Relaxed structures: I4/mmm Sr4As2O(001) on Fm-3m CdO(100)

1 cell of Sr4As2O(001) on 2 of CdO(100), with [100] along [001]; the film is strained by −2.8% and −2.8% in the plane and +1.5% along its normal. The learned potential PET-MAD placed the film on the substrate, for up to three pairs of terminations. DFT then relaxed up to 6 Å on each side of the interface, with the rest of the substrate held and the rest of the film rigid, and the same atoms of each slab alone.

The interface (6 As, 20 Cd, 23 O and 12 Sr atoms), relaxed in r2SCAN+rVV10:
61
Lattice="3.3274 3.3274 0 -3.3274 3.3274 0 0 0 60.48" pbc="T T F"
O 0 3.326 7.134
Cd -1.663 4.989 7.141
Cd 1.664 4.989 7.141
O 0 6.654 7.134
O 1.66 1.662 9.477
Cd -0.003 3.325 9.465
Cd 3.325 3.325 9.465
O 1.66 4.989 9.477
O 0 0 11.805
Cd -1.664 1.664 11.805
Cd 1.664 1.664 11.805
O 0 3.327 11.805
Cd 0 0 14.158
O -1.664 1.664 14.158
O 1.664 1.664 14.158
Cd 0 3.327 14.158
O 0 0 16.511
Cd -1.664 1.664 16.511
Cd 1.664 1.664 16.511
O 0 3.327 16.511
Cd 0 0 18.864
O -1.664 1.664 18.864
O 1.664 1.664 18.864
Cd 0 3.327 18.864
O 0 0 21.217
Cd -1.664 1.664 21.217
Cd 1.664 1.664 21.217
O 0 3.327 21.217
Cd 0 0 23.569
O -1.664 1.664 23.569
O 1.664 1.664 23.569
Cd 0 3.327 23.569
O 0.013 3.311 25.932
Cd -1.661 4.964 25.91
Cd 1.664 4.986 25.882
O -0.01 6.641 25.934
O -1.665 1.67 28.146
Cd 0.045 3.287 28.243
Cd 3.288 3.294 28.251
O -1.657 4.91 28.516
Sr -1.631 4.635 30.942
As 1.712 4.502 31.645
Sr 0.039 2.844 33.932
Sr 0.054 6.169 33.93
O -1.618 4.514 34.166
As 1.711 4.507 36.16
Sr -1.619 4.509 36.769
Sr 1.707 4.509 39.297
As -1.62 4.507 39.908
Sr 0.046 2.844 42.169
O 1.709 4.509 42.168
Sr 0.044 6.172 42.168
As -1.617 4.507 44.429
Sr 1.708 4.509 45.039
Sr -1.62 4.509 47.567
As 1.707 4.507 48.177
Sr 0.04 2.841 50.486
Sr 0.045 6.171 50.486
O -1.619 4.508 50.651
As 1.71 4.502 52.717
Sr -1.619 4.515 53.269

The strained slab of I4/mmm Sr4As2O(001) alone (6 As, 3 O and 12 Sr atoms), relaxed in r2SCAN+rVV10:
21
Lattice="3.3274 3.3274 0 -3.3274 3.3274 0 0 0 35.84" pbc="T T F"
Sr -1.613 4.431 6.83
As 1.714 4.43 7.358
O -1.614 4.431 9.405
Sr 0.05 2.766 9.589
Sr 0.051 6.093 9.589
As 1.714 4.43 11.913
Sr -1.616 4.431 12.523
Sr 1.711 4.431 15.051
As -1.617 4.429 15.661
Sr 0.049 2.767 17.922
O 1.712 4.432 17.921
Sr 0.048 6.094 17.921
As -1.613 4.43 20.183
Sr 1.712 4.431 20.792
Sr -1.617 4.431 23.32
As 1.711 4.429 23.931
Sr 0.043 2.764 26.239
Sr 0.048 6.094 26.239
O -1.616 4.43 26.404
As 1.714 4.425 28.47
Sr -1.616 4.438 29.023
